Relaxed structures from a DFT study of an adlayer of C6H6 on W(110)

They can include metastable forms and reference structures, such as a clean host or a free molecule. Learned potentials proposed many of the starting structures, and made any amorphous part.

A slab (C24H24W100), relaxed in rev-vdW-DF2 with the first 50 atoms held:
148
Lattice="13.7347 0 0 -4.5782 12.9492 0 0 0 25" pbc="T T F"
W 0 0 6
W 2.747 0 6
W 5.494 0 6
W 8.241 0 6
W 10.988 0 6
W -0.916 2.59 6
W 1.831 2.59 6
W 4.578 2.59 6
W 7.325 2.59 6
W 10.072 2.59 6
W -1.831 5.18 6
W 0.916 5.18 6
W 3.663 5.18 6
W 6.41 5.18 6
W 9.156 5.18 6
W -2.747 7.769 6
W 0 7.769 6
W 2.747 7.769 6
W 5.494 7.769 6
W 8.241 7.769 6
W -3.663 10.359 6
W -0.916 10.359 6
W 1.831 10.359 6
W 4.578 10.359 6
W 7.325 10.359 6
W 0.916 1.295 8.243
W 3.663 1.295 8.243
W 6.41 1.295 8.243
W 9.157 1.295 8.243
W 11.903 1.295 8.243
W 0 3.885 8.243
W 2.747 3.885 8.243
W 5.494 3.885 8.243
W 8.241 3.885 8.243
W 10.988 3.885 8.243
W -0.916 6.475 8.243
W 1.831 6.475 8.243
W 4.578 6.475 8.243
W 7.325 6.475 8.243
W 10.072 6.475 8.243
W -1.831 9.064 8.243
W 0.916 9.064 8.243
W 3.663 9.064 8.243
W 6.409 9.064 8.243
W 9.157 9.064 8.243
W -2.747 11.654 8.243
W 0 11.654 8.243
W 2.747 11.654 8.243
W 5.494 11.654 8.243
W 8.241 11.654 8.243
W 8.22 0.007 10.483
W 10.971 0.019 10.499
W -0.904 2.569 10.487
W 1.824 2.589 10.473
W 4.578 2.59 10.49
W 7.332 2.591 10.473
W 10.06 2.61 10.487
W -1.815 5.161 10.499
W 0.936 5.173 10.483
W 3.667 5.187 10.469
W 6.406 5.189 10.505
W 9.147 5.195 10.476
W -0.014 7.773 10.484
W 2.749 7.766 10.499
W 5.492 7.775 10.479
W 8.228 7.784 10.495
W 10.986 7.761 10.463
W -3.65 10.345 10.495
W -0.914 10.354 10.479
W 1.83 10.363 10.499
W 4.592 10.356 10.484
W 7.327 10.368 10.463
W -4.569 12.933 10.476
W -1.828 12.939 10.505
W 0.911 12.942 10.469
W 3.673 1.305 12.617
W 11.915 1.305 12.624
W 5.483 3.875 12.617
W 10.976 3.875 12.624
W -0.941 6.447 12.611
W 1.767 6.462 12.616
W 10.061 6.478 12.62
W 9.157 9.064 12.594
W 2.811 11.667 12.616
W 5.519 11.682 12.611
W 8.252 11.651 12.62
W 6.407 1.301 12.724
W 2.749 3.878 12.724
W 7.323 6.495 12.709
W 0.922 9.057 12.695
W 3.657 9.072 12.695
W -2.745 11.634 12.709
W 0.916 1.281 12.761
W 9.181 1.281 12.795
W -0.025 3.899 12.795
W 8.24 3.899 12.76
W 4.567 6.46 12.761
W -1.851 9.021 12.771
W 6.429 9.108 12.771
W 0.011 11.669 12.761
C 2.508 2.12 14.655
C 6.647 3.059 14.655
C 7.621 0.788 14.843
C 1.535 4.392 14.842
C 6.067 6.506 14.809
C 6.917 7.695 14.835
C 4.047 7.956 14.832
C -0.319 8.994 14.849
C 4.898 9.136 14.849
C 0.531 10.174 14.832
C -2.339 10.433 14.835
C -1.49 11.622 14.809
C 1.197 1.51 14.933
H 3.382 1.499 14.947
C 6.448 1.625 14.906
C 0.056 2.386 14.907
C 9.1 2.794 14.907
C 2.708 3.555 14.906
H 5.774 3.681 14.947
C 7.958 3.67 14.933
C 8.974 1.344 14.965
C 0.182 3.836 14.965
C 4.623 6.63 14.956
C 6.33 9.008 14.987
C -1.752 9.12 14.987
C -0.046 11.5 14.956
H 12.834 1.97 15.246
H 10.057 3.21 15.245
H 1.641 5.436 15.174
H 6.488 5.597 15.234
H 7.937 7.58 15.21
H 0.112 8.054 15.201
H 3.027 8.065 15.21
H 1.552 10.066 15.21
H 4.468 10.076 15.201
H -3.359 10.546 15.21
H -1.912 12.531 15.235
H 2.936 12.693 15.174
H 1.116 0.589 15.512
H 9.727 0.776 15.515
H 5.578 1.3 15.478
H 3.578 3.88 15.478
H -0.571 4.404 15.514
H 8.04 4.591 15.512
H -2.308 8.342 15.505
H 6.888 9.786 15.505
H 4.093 5.887 15.554
H 0.483 12.243 15.554

A slab (C30H30W100), relaxed in rev-vdW-DF2 with the first 50 atoms held:
160
Lattice="13.7347 0 0 -4.5782 12.9492 0 0 0 25" pbc="T T F"
W 0 0 6
W 2.747 0 6
W 5.494 0 6
W 8.241 0 6
W 10.988 0 6
W -0.916 2.59 6
W 1.831 2.59 6
W 4.578 2.59 6
W 7.325 2.59 6
W 10.072 2.59 6
W -1.831 5.18 6
W 0.916 5.18 6
W 3.663 5.18 6
W 6.41 5.18 6
W 9.156 5.18 6
W -2.747 7.769 6
W 0 7.769 6
W 2.747 7.769 6
W 5.494 7.769 6
W 8.241 7.769 6
W -3.663 10.359 6
W -0.916 10.359 6
W 1.831 10.359 6
W 4.578 10.359 6
W 7.325 10.359 6
W 0.916 1.295 8.243
W 3.663 1.295 8.243
W 6.41 1.295 8.243
W 9.157 1.295 8.243
W 11.903 1.295 8.243
W 0 3.885 8.243
W 2.747 3.885 8.243
W 5.494 3.885 8.243
W 8.241 3.885 8.243
W 10.988 3.885 8.243
W -0.916 6.475 8.243
W 1.831 6.475 8.243
W 4.578 6.475 8.243
W 7.325 6.475 8.243
W 10.072 6.475 8.243
W -1.831 9.064 8.243
W 0.916 9.064 8.243
W 3.663 9.064 8.243
W 6.409 9.064 8.243
W 9.157 9.064 8.243
W -2.747 11.654 8.243
W 0 11.654 8.243
W 2.747 11.654 8.243
W 5.494 11.654 8.243
W 8.241 11.654 8.243
W 0.011 0.002 10.518
W 2.751 0.008 10.478
W 5.494 0.005 10.472
W 1.824 2.598 10.494
W 4.585 2.581 10.453
W 7.305 2.588 10.483
W 10.06 2.584 10.47
W 12.806 2.588 10.489
W -1.811 5.182 10.483
W 0.909 5.188 10.453
W 3.67 5.171 10.494
W 6.422 5.182 10.489
W 9.168 5.186 10.47
W 0 7.764 10.472
W 2.742 7.762 10.478
W 5.482 7.767 10.517
W 8.22 7.779 10.48
W 10.973 7.783 10.483
W 4.592 10.348 10.489
W -0.924 10.353 10.494
W 1.84 10.366 10.494
W 7.325 10.359 10.481
W 10.058 10.371 10.489
W 3.677 12.936 10.483
W 6.43 12.94 10.48
W 6.459 1.267 12.629
W 9.197 1.277 12.601
W 2.747 3.885 12.603
W -0.966 6.502 12.629
W 10.032 6.493 12.601
W -1.849 9.059 12.631
W 2.764 11.66 12.631
W 0.901 1.329 12.703
W 3.657 1.313 12.691
W 11.934 1.362 12.726
W 5.454 3.845 12.718
W 0.039 3.924 12.718
W 8.259 3.881 12.741
W 10.97 3.889 12.741
W 4.593 6.441 12.703
W 7.294 6.407 12.726
W 1.837 6.457 12.692
W 0.889 9.048 12.749
W 9.147 9.046 12.686
W 0.026 11.671 12.749
W 5.503 11.672 12.686
W 3.634 9.038 12.76
W 6.388 9.065 12.754
W -2.719 11.681 12.76
W 8.262 11.653 12.754
C 6.806 2.998 14.62
C -1.312 4.771 14.62
C 1.99 0.293 14.69
C 3.501 7.476 14.688
C 11.308 2.551 14.775
C 7.92 5.218 14.775
C 7.811 8.995 14.827
C 2.231 9.59 14.753
C 8.721 10.116 14.78
C 5.928 10.602 14.78
C -1.316 11.13 14.754
C 6.838 11.723 14.827
C 4.448 0.36 14.856
C 3.211 1.084 14.894
H 6.915 1.919 14.86
C 12.611 1.881 14.883
C 0.064 2.753 14.893
C 5.535 3.599 14.94
C 8.055 3.749 14.86
C 11.174 4.02 14.859
C -0.041 4.17 14.94
C 5.43 5.015 14.894
H -1.421 5.85 14.86
C 6.618 5.887 14.884
C 2.279 6.686 14.894
C 1.043 7.412 14.856
C 0.966 8.876 14.907
C 3.484 8.91 14.911
C 6.403 9.24 14.947
C 8.246 11.478 14.948
C -2.569 11.808 14.911
C -0.052 11.845 14.907
H 1.072 0.712 15.102
H 4.418 7.055 15.099
H 9.738 9.901 15.111
H -1.33 10.077 15.065
H 2.246 10.643 15.064
H 4.911 10.817 15.11
H 5.337 0.86 15.245
H 10.461 1.999 15.202
H 8.767 5.77 15.202
H 0.154 6.913 15.245
H 8.191 8.052 15.222
H 6.458 12.665 15.223
H 0.976 2.389 15.36
H 4.736 3.006 15.375
H 0.757 4.762 15.376
H 4.518 5.38 15.361
H 3.138 2.002 15.484
H 2.351 5.769 15.486
H 5.813 8.527 15.518
H 8.835 12.191 15.518
H 12.645 1.026 15.567
H 8.78 3.318 15.554
H 10.449 4.451 15.555
H 6.583 6.743 15.567
H 0.206 9.304 15.561
H 4.192 9.344 15.608
H -3.277 11.373 15.608
H 0.71 11.418 15.561

A slab (C30H30W100), relaxed in rev-vdW-DF2 with the first 50 atoms held:
160
Lattice="13.7347 0 0 -4.5782 12.9492 0 0 0 25" pbc="T T F"
W 0 0 6
W 2.747 0 6
W 5.494 0 6
W 8.241 0 6
W 10.988 0 6
W -0.916 2.59 6
W 1.831 2.59 6
W 4.578 2.59 6
W 7.325 2.59 6
W 10.072 2.59 6
W -1.831 5.18 6
W 0.916 5.18 6
W 3.663 5.18 6
W 6.41 5.18 6
W 9.156 5.18 6
W -2.747 7.769 6
W 0 7.769 6
W 2.747 7.769 6
W 5.494 7.769 6
W 8.241 7.769 6
W -3.663 10.359 6
W -0.916 10.359 6
W 1.831 10.359 6
W 4.578 10.359 6
W 7.325 10.359 6
W 0.916 1.295 8.243
W 3.663 1.295 8.243
W 6.41 1.295 8.243
W 9.157 1.295 8.243
W 11.903 1.295 8.243
W 0 3.885 8.243
W 2.747 3.885 8.243
W 5.494 3.885 8.243
W 8.241 3.885 8.243
W 10.988 3.885 8.243
W -0.916 6.475 8.243
W 1.831 6.475 8.243
W 4.578 6.475 8.243
W 7.325 6.475 8.243
W 10.072 6.475 8.243
W -1.831 9.064 8.243
W 0.916 9.064 8.243
W 3.663 9.064 8.243
W 6.409 9.064 8.243
W 9.157 9.064 8.243
W -2.747 11.654 8.243
W 0 11.654 8.243
W 2.747 11.654 8.243
W 5.494 11.654 8.243
W 8.241 11.654 8.243
W 0.012 0.002 10.518
W 2.752 0.008 10.479
W 5.494 0.005 10.472
W 1.824 2.598 10.494
W 4.586 2.582 10.453
W 7.305 2.588 10.483
W 10.061 2.584 10.47
W 12.807 2.587 10.489
W -1.81 5.182 10.483
W 0.909 5.188 10.453
W 3.67 5.172 10.493
W 6.423 5.182 10.489
W 9.168 5.186 10.469
W 0 7.764 10.472
W 2.743 7.762 10.478
W 5.483 7.767 10.517
W 8.22 7.778 10.48
W 10.974 7.783 10.482
W 4.592 10.348 10.489
W -0.924 10.353 10.494
W 1.839 10.366 10.494
W 7.325 10.359 10.481
W 10.058 10.371 10.489
W 3.677 12.936 10.483
W 6.43 12.94 10.48
W 6.46 1.269 12.629
W 9.198 1.277 12.601
W 2.747 3.885 12.603
W -0.964 6.502 12.628
W 10.033 6.492 12.6
W -1.848 9.059 12.631
W 2.764 11.661 12.63
W 0.902 1.328 12.704
W 3.657 1.313 12.692
W 11.934 1.361 12.725
W 5.454 3.845 12.717
W 0.039 3.923 12.719
W 8.26 3.881 12.74
W 10.971 3.889 12.741
W 4.593 6.442 12.7
W 7.294 6.405 12.728
W 1.837 6.456 12.691
W 0.89 9.049 12.749
W 9.148 9.046 12.686
W 0.026 11.672 12.749
W 5.504 11.671 12.687
W 3.633 9.039 12.759
W 6.388 9.064 12.754
W -2.718 11.681 12.761
W 8.262 11.652 12.754
C 6.803 2.993 14.61
C -1.316 4.765 14.628
C 1.987 0.29 14.69
C 3.501 7.47 14.683
C 11.305 2.546 14.775
C 7.923 5.211 14.772
C 7.811 8.991 14.828
C 2.23 9.583 14.756
C 8.722 10.112 14.781
C 5.928 10.598 14.78
C -1.313 11.129 14.756
C 6.839 11.72 14.825
C 4.446 0.361 14.857
C 3.207 1.083 14.894
H 6.911 1.913 14.85
C 12.606 1.876 14.883
C 0.061 2.747 14.889
C 5.536 3.597 14.942
C 8.055 3.741 14.856
C 11.171 4.014 14.861
C -0.044 4.164 14.94
C 5.434 5.011 14.906
H -1.424 5.844 14.868
C 6.622 5.882 14.886
C 2.282 6.68 14.894
C 1.044 7.403 14.858
C 0.966 8.866 14.909
C 3.484 8.905 14.909
C 6.403 9.236 14.948
C 8.247 11.475 14.947
C -2.568 11.804 14.913
C -0.05 11.847 14.908
H 1.07 0.705 15.108
H 4.421 7.05 15.089
H 9.738 9.897 15.111
H -1.324 10.076 15.066
H 2.243 10.635 15.07
H 4.912 10.811 15.112
H 5.333 0.865 15.247
H 10.457 1.993 15.2
H 8.771 5.76 15.2
H 0.156 6.901 15.247
H 8.192 8.049 15.222
H 6.458 12.662 15.221
H 0.972 2.383 15.357
H 4.736 3.003 15.374
H 0.755 4.755 15.378
H 4.523 5.378 15.372
H 3.132 2.001 15.485
H 2.357 5.759 15.48
H 5.814 8.523 15.518
H 8.835 12.187 15.52
H 12.642 1.02 15.566
H 8.774 3.308 15.557
H 10.442 4.445 15.552
H 6.59 6.738 15.571
H 0.204 9.293 15.562
H 4.192 9.336 15.61
H -3.276 11.367 15.608
H 0.713 11.422 15.56

A slab (C30H30W100), relaxed in rev-vdW-DF2 with the first 50 atoms held:
160
Lattice="13.7347 0 0 -4.5782 12.9492 0 0 0 25" pbc="T T F"
W 0 0 6
W 2.747 0 6
W 5.494 0 6
W 8.241 0 6
W 10.988 0 6
W -0.916 2.59 6
W 1.831 2.59 6
W 4.578 2.59 6
W 7.325 2.59 6
W 10.072 2.59 6
W -1.831 5.18 6
W 0.916 5.18 6
W 3.663 5.18 6
W 6.41 5.18 6
W 9.156 5.18 6
W -2.747 7.769 6
W 0 7.769 6
W 2.747 7.769 6
W 5.494 7.769 6
W 8.241 7.769 6
W -3.663 10.359 6
W -0.916 10.359 6
W 1.831 10.359 6
W 4.578 10.359 6
W 7.325 10.359 6
W 0.916 1.295 8.243
W 3.663 1.295 8.243
W 6.41 1.295 8.243
W 9.157 1.295 8.243
W 11.903 1.295 8.243
W 0 3.885 8.243
W 2.747 3.885 8.243
W 5.494 3.885 8.243
W 8.241 3.885 8.243
W 10.988 3.885 8.243
W -0.916 6.475 8.243
W 1.831 6.475 8.243
W 4.578 6.475 8.243
W 7.325 6.475 8.243
W 10.072 6.475 8.243
W -1.831 9.064 8.243
W 0.916 9.064 8.243
W 3.663 9.064 8.243
W 6.409 9.064 8.243
W 9.157 9.064 8.243
W -2.747 11.654 8.243
W 0 11.654 8.243
W 2.747 11.654 8.243
W 5.494 11.654 8.243
W 8.241 11.654 8.243
W 10.069 2.581 10.441
W 1.82 2.593 10.482
W 4.577 2.583 10.495
W 7.33 2.598 10.494
W 12.809 2.586 10.483
W -1.812 5.185 10.473
W 0.914 5.179 10.484
W 3.657 5.174 10.465
W 6.396 5.191 10.487
W 9.163 5.175 10.473
W -0.023 7.772 10.486
W 2.735 7.784 10.487
W 5.496 7.777 10.451
W 8.222 7.768 10.493
W 10.983 7.764 10.501
W -3.647 10.351 10.511
W -0.901 10.357 10.489
W 1.827 10.372 10.465
W 4.585 10.364 10.516
W 7.338 10.366 10.485
W -4.556 12.946 10.461
W -1.806 12.943 10.488
W 0.939 12.944 10.467
W 3.666 12.931 10.496
W 6.417 12.945 10.499
W 0.959 1.255 12.619
W 3.653 1.286 12.623
W 11.984 1.286 12.62
W 8.2 3.867 12.631
W 7.328 6.409 12.619
W 10.016 6.423 12.639
W 1.813 6.491 12.602
W 3.647 9.081 12.607
W 6.38 1.334 12.734
W 9.217 1.292 12.69
W 10.954 3.845 12.664
W -0.918 6.392 12.744
W 4.565 6.514 12.683
W 6.397 9.043 12.734
W 0.957 9.058 12.745
W -2.724 11.617 12.679
W 0.034 11.656 12.687
W 8.298 11.658 12.705
W 0.023 3.834 12.775
W 2.75 3.886 12.756
W 5.476 3.904 12.796
W -1.816 9.043 12.778
W 9.148 8.996 12.765
W 5.576 11.647 12.766
W 2.768 11.702 12.769
C 8.077 2.206 14.567
C 10.926 5.296 14.565
C 2.963 5.827 14.59
C 12.021 3.094 14.666
C -1.781 10.537 14.715
C 4.524 12.907 14.738
H 8.156 3.295 14.822
C 10.804 3.874 14.822
C 5.408 5.787 14.844
H 10.012 5.88 14.847
H 2.064 6.442 14.828
C 6.132 10.372 14.786
C 7.21 11.376 14.822
C 9.247 1.39 14.851
C 6.769 1.622 14.885
H 11.971 2.019 14.942
C -0.399 3.699 14.925
C 4.091 3.656 14.9
C 2.843 4.39 14.892
C -1.551 5.961 14.876
C 4.198 6.549 14.875
C 7.824 8.562 14.933
C 6.456 8.968 14.946
C 0.69 10.721 14.894
C 8.594 10.927 14.859
C -0.582 11.371 14.88
C 3.228 12.25 14.922
C 6.682 0.21 14.967
C 5.384 4.327 14.954
C -0.369 5.144 14.965
C -0.324 8.53 14.951
C -1.636 9.101 14.968
C 0.864 9.295 14.957
C 8.908 9.493 14.957
H -2.702 10.983 15.113
H 6.335 6.254 15.199
H 8.045 7.535 15.237
H 5.173 10.61 15.248
H 5.345 12.418 15.243
H 4.056 2.633 15.291
H -0.19 7.515 15.283
H 10.097 1.764 15.411
H 9.95 3.519 15.388
H 4.132 7.523 15.361
H 5.736 8.325 15.443
H 1.505 11.224 15.367
H 9.255 11.608 15.401
H -0.7 12.314 15.421
H 7.039 12.303 15.374
H 1.163 12.843 15.396
H 6.044 2.166 15.48
H 0.321 3.132 15.52
H 2.04 4.042 15.542
H 0.501 5.586 15.451
H -2.421 8.53 15.461
H 1.742 8.899 15.474
H 6.177 3.898 15.569
H -1.658 6.772 15.594
H 9.773 9.21 15.552
H 3.23 11.395 15.612

A slab (C36H36W100), relaxed in rev-vdW-DF2 with the first 50 atoms held:
172
Lattice="13.7347 0 0 -4.5782 12.9492 0 0 0 25" pbc="T T F"
W 0 0 6
W 2.747 0 6
W 5.494 0 6
W 8.241 0 6
W 10.988 0 6
W -0.916 2.59 6
W 1.831 2.59 6
W 4.578 2.59 6
W 7.325 2.59 6
W 10.072 2.59 6
W -1.831 5.18 6
W 0.916 5.18 6
W 3.663 5.18 6
W 6.41 5.18 6
W 9.156 5.18 6
W -2.747 7.769 6
W 0 7.769 6
W 2.747 7.769 6
W 5.494 7.769 6
W 8.241 7.769 6
W -3.663 10.359 6
W -0.916 10.359 6
W 1.831 10.359 6
W 4.578 10.359 6
W 7.325 10.359 6
W 0.916 1.295 8.243
W 3.663 1.295 8.243
W 6.41 1.295 8.243
W 9.157 1.295 8.243
W 11.903 1.295 8.243
W 0 3.885 8.243
W 2.747 3.885 8.243
W 5.494 3.885 8.243
W 8.241 3.885 8.243
W 10.988 3.885 8.243
W -0.916 6.475 8.243
W 1.831 6.475 8.243
W 4.578 6.475 8.243
W 7.325 6.475 8.243
W 10.072 6.475 8.243
W -1.831 9.064 8.243
W 0.916 9.064 8.243
W 3.663 9.064 8.243
W 6.409 9.064 8.243
W 9.157 9.064 8.243
W -2.747 11.654 8.243
W 0 11.654 8.243
W 2.747 11.654 8.243
W 5.494 11.654 8.243
W 8.241 11.654 8.243
W 0.005 0.01 10.488
W 8.229 0.002 10.483
W -0.911 2.592 10.464
W 1.828 2.604 10.463
W 4.574 2.591 10.486
W 7.33 2.583 10.473
W 10.083 2.593 10.516
W -1.823 5.17 10.488
W 0.932 5.184 10.488
W 3.663 5.176 10.472
W 6.411 5.175 10.492
W 9.166 5.175 10.462
W -2.746 7.768 10.459
W -0.014 7.773 10.471
W 2.735 7.764 10.519
W 5.487 7.768 10.464
W 8.242 7.776 10.471
W -0.928 10.358 10.504
W 1.833 10.366 10.518
W 4.585 10.355 10.48
W 7.321 10.367 10.452
W 10.066 10.363 10.515
W -1.821 12.94 10.503
W 0.916 12.943 10.461
W 6.397 12.947 10.519
W 3.662 1.314 12.601
W 5.477 3.899 12.637
W -0.918 6.493 12.608
W 1.809 6.469 12.649
W 7.374 6.457 12.615
W 10.071 6.485 12.619
W 9.168 9.026 12.617
W 2.77 11.649 12.626
W 5.457 11.654 12.629
W 0.891 1.261 12.655
W 6.405 1.296 12.697
W -0.009 3.933 12.654
W 2.743 3.871 12.71
W 11.002 3.901 12.655
W 4.601 6.468 12.737
W -1.843 9.063 12.726
W 6.435 9.05 12.679
W 8.22 11.588 12.717
W 9.134 1.288 12.806
W 11.931 1.314 12.792
W 8.23 3.905 12.753
W 0.914 9.051 12.788
W 3.699 9.069 12.798
W -2.76 11.71 12.812
W -0.016 11.678 12.768
H 0.188 3.841 14.565
C 6.284 7.189 14.616
C -0.174 1.297 14.741
C 6.637 3.237 14.664
C 1.277 4.318 14.656
C 7.136 12.607 14.747
C 0.83 0.208 14.785
C -0.61 8.771 14.847
C 1.074 10.606 14.814
C -1.332 11.161 14.825
C 9.476 11.779 14.811
C 7.525 0.938 14.9
C 12.117 1.048 14.925
C 6.387 1.808 14.895
H 2.306 2.382 14.873
C 9.078 2.89 14.865
C 7.961 3.798 14.938
H 5.784 3.894 14.941
H 7.147 6.53 14.874
C 4.966 6.623 14.895
C 3.864 7.556 14.85
C 6.537 8.603 14.881
C 0.8 9.175 14.94
C 5.418 9.491 14.892
C -1.686 9.729 14.911
C 8.066 11.533 14.925
C 8.901 1.439 14.965
C 4.043 8.999 14.96
C 0.047 11.59 14.97
H 6.092 12.381 15.008
H 2.094 10.915 15.076
H 10.046 3.278 15.205
C 2.316 3.433 15.165
H 0.22 6.148 15.212
H 2.906 7.183 15.194
H -0.84 7.775 15.238
H 0.158 2.189 15.273
H 5.564 10.506 15.27
H -3.668 11.002 15.293
H 2.809 12.868 15.275
H 1.676 0.432 15.448
H 5.476 1.517 15.421
C 1.096 5.537 15.435
H 10.452 7.049 15.388
H 7.478 8.866 15.366
H 7.729 10.614 15.392
H -1.99 11.844 15.353
H 8.079 4.734 15.486
H 4.863 5.718 15.491
H -2.555 9.45 15.515
H 0.273 12.531 15.472
H 9.594 0.893 15.61
H 11.57 1.674 15.636
H 1.47 8.567 15.55
H 3.353 9.544 15.611
H -1.783 5.118 15.821
C 3.116 3.793 16.269
C 10.294 6.422 16.277
C 11.145 5.342 16.525
H 3.881 3.088 16.608
C 1.837 5.81 16.567
C 2.89 4.962 16.977
H 8.572 7.538 16.959
H 1.595 6.695 17.161
C 9.239 6.694 17.15
C 10.943 4.536 17.647
H 11.611 3.693 17.84
H 3.477 5.201 17.864
C 9.031 5.881 18.267
C 9.882 4.803 18.515
H 8.202 6.09 18.946
H 9.718 4.167 19.387

A slab (C36H36W100), relaxed in rev-vdW-DF2 with the first 50 atoms held:
172
Lattice="13.7347 0 0 -4.5782 12.9492 0 0 0 25" pbc="T T F"
W 0 0 6
W 2.747 0 6
W 5.494 0 6
W 8.241 0 6
W 10.988 0 6
W -0.916 2.59 6
W 1.831 2.59 6
W 4.578 2.59 6
W 7.325 2.59 6
W 10.072 2.59 6
W -1.831 5.18 6
W 0.916 5.18 6
W 3.663 5.18 6
W 6.41 5.18 6
W 9.156 5.18 6
W -2.747 7.769 6
W 0 7.769 6
W 2.747 7.769 6
W 5.494 7.769 6
W 8.241 7.769 6
W -3.663 10.359 6
W -0.916 10.359 6
W 1.831 10.359 6
W 4.578 10.359 6
W 7.325 10.359 6
W 0.916 1.295 8.243
W 3.663 1.295 8.243
W 6.41 1.295 8.243
W 9.157 1.295 8.243
W 11.903 1.295 8.243
W 0 3.885 8.243
W 2.747 3.885 8.243
W 5.494 3.885 8.243
W 8.241 3.885 8.243
W 10.988 3.885 8.243
W -0.916 6.475 8.243
W 1.831 6.475 8.243
W 4.578 6.475 8.243
W 7.325 6.475 8.243
W 10.072 6.475 8.243
W -1.831 9.064 8.243
W 0.916 9.064 8.243
W 3.663 9.064 8.243
W 6.409 9.064 8.243
W 9.157 9.064 8.243
W -2.747 11.654 8.243
W 0 11.654 8.243
W 2.747 11.654 8.243
W 5.494 11.654 8.243
W 8.241 11.654 8.243
W 0.006 0.006 10.493
W 8.232 0.003 10.481
W -0.907 2.592 10.461
W 1.827 2.601 10.462
W 4.571 2.594 10.477
W 7.333 2.586 10.466
W 10.087 2.596 10.522
W 0.924 5.192 10.491
W 3.663 5.182 10.466
W 6.411 5.18 10.491
W 9.159 5.177 10.469
W 11.896 5.168 10.493
W -2.739 7.758 10.467
W -0.009 7.77 10.462
W 2.735 7.763 10.522
W 5.489 7.773 10.465
W 8.252 7.765 10.478
W -0.926 10.354 10.497
W 1.837 10.366 10.518
W 4.584 10.356 10.478
W 7.323 10.365 10.453
W 10.067 10.363 10.504
W -1.825 12.943 10.502
W 0.916 12.943 10.456
W 6.401 12.945 10.517
W 3.658 1.325 12.597
W 0.022 3.91 12.639
W 5.466 3.898 12.621
W -0.932 6.448 12.64
W 1.807 6.476 12.648
W 7.35 6.454 12.626
W 9.164 9.03 12.599
W 2.777 11.646 12.633
W 5.459 11.66 12.631
W 0.887 1.25 12.664
W 6.387 1.295 12.676
W 2.753 3.874 12.707
W 8.219 3.883 12.747
W 11.019 3.884 12.658
W 4.604 6.469 12.748
W 10.063 6.479 12.712
W -1.809 9.104 12.682
W 6.429 9.06 12.666
W 8.228 11.586 12.72
W -0.002 11.708 12.736
W 9.124 1.29 12.796
W 11.924 1.313 12.794
W 0.902 9.047 12.79
W 3.701 9.069 12.796
W -2.752 11.677 12.819
C 6.558 3.187 14.641
H 0.324 3.843 14.563
H -1.232 6.451 14.561
C 6.235 7.116 14.65
C 1.416 4.242 14.697
C 11.415 6.042 14.696
C 1.124 10.703 14.731
C 7.107 12.565 14.717
C 0.772 0.281 14.822
C -0.264 1.325 14.758
H 2.286 2.226 14.824
H 10.525 8.046 14.829
C -0.624 8.956 14.823
C -1.261 11.371 14.824
C 9.474 11.836 14.827
C 7.384 0.864 14.897
C 12.034 1.025 14.917
C 6.284 1.773 14.886
C 8.974 2.768 14.86
C 7.891 3.721 14.913
H 5.713 3.861 14.909
H 7.068 6.432 14.926
C 4.896 6.605 14.922
C 3.824 7.569 14.858
C 6.527 8.532 14.874
C 0.803 9.287 14.925
C 5.435 9.453 14.889
C -1.671 9.962 14.873
C 8.074 11.526 14.928
C 0.135 11.725 14.934
C 8.769 1.329 14.957
C 4.044 9.006 14.957
H 2.16 10.975 14.983
H 6.065 12.31 14.97
C 2.399 3.262 15.141
H 9.944 3.114 15.197
C 10.427 7.01 15.15
H 2.849 7.229 15.19
H 0.028 2.239 15.276
H -1.411 4.147 15.326
H 0.536 6.148 15.331
H -0.887 8.018 15.309
H 5.616 10.457 15.277
H -3.637 11.094 15.322
H -1.894 12.093 15.334
H 2.636 12.806 15.282
H 5.335 1.508 15.353
H 7.473 8.784 15.357
H 7.767 10.592 15.389
H 0.417 12.654 15.424
H 1.599 0.524 15.499
H 8.02 4.629 15.5
C 11.523 4.857 15.538
C 1.326 5.424 15.546
H 4.747 5.689 15.489
H -2.511 9.717 15.532
H 9.455 0.768 15.6
H 11.455 1.615 15.635
H 1.423 8.695 15.604
H 3.37 9.575 15.604
C 3.231 3.505 16.259
C 9.598 6.752 16.264
H 3.937 2.726 16.561
H 8.883 7.522 16.57
C 10.744 4.675 16.659
C 2.111 5.595 16.663
C 3.1 4.648 17.021
C 9.743 5.607 17.023
H 10.91 3.793 17.284
H 1.962 6.48 17.286
H 3.711 4.798 17.912
H 9.137 5.446 17.915
